Relaxed structures from a DFT study of a free-standing (100) film of 6 cation layers cut from rutile (P42/mnm) TiO2; at +2% biaxial strain, bare

They can include metastable forms, forms that only their symmetry keeps from distorting, and reference structures, such as a clean host or a free molecule. Many lattices were held, and may come from another functional. Learned potentials proposed many of the starting structures, and made any amorphous part.

A bulk crystal (TiO2), relaxed in r2SCAN+rVV10 with the lattice of the film's plane held:
{"group": "Pnnm", "cell": {"a": 4.47, "b": 4.676, "c": 3.01}, "sites": [["O", "4g", 0.2035, 0.1871, 0.5], ["Ti", "2a", 0, 0, 0]]}

A film (12 O and 6 Ti atoms), relaxed in r2SCAN+rVV10:
18
Lattice="3.0097 0 0 0 4.6756 0 0 0 27.1" pbc="T T F"
O 1.487 4.098 6.988
Ti 2.992 4.561 7.948
O 1.488 1.076 8.769
O 2.993 3.316 9.269
Ti 1.487 2.273 10.159
O 2.993 1.518 11.064
O 1.489 3.869 11.523
Ti 2.988 4.626 12.438
O 1.49 0.949 13.334
O 2.995 3.287 13.766
Ti 1.485 2.288 14.662
O 2.994 1.532 15.577
O 1.489 3.856 16.036
Ti 2.994 4.611 16.941
O 1.489 0.978 17.831
O 2.994 3.415 18.331
Ti 1.489 2.224 19.152
O 2.994 1.761 20.112
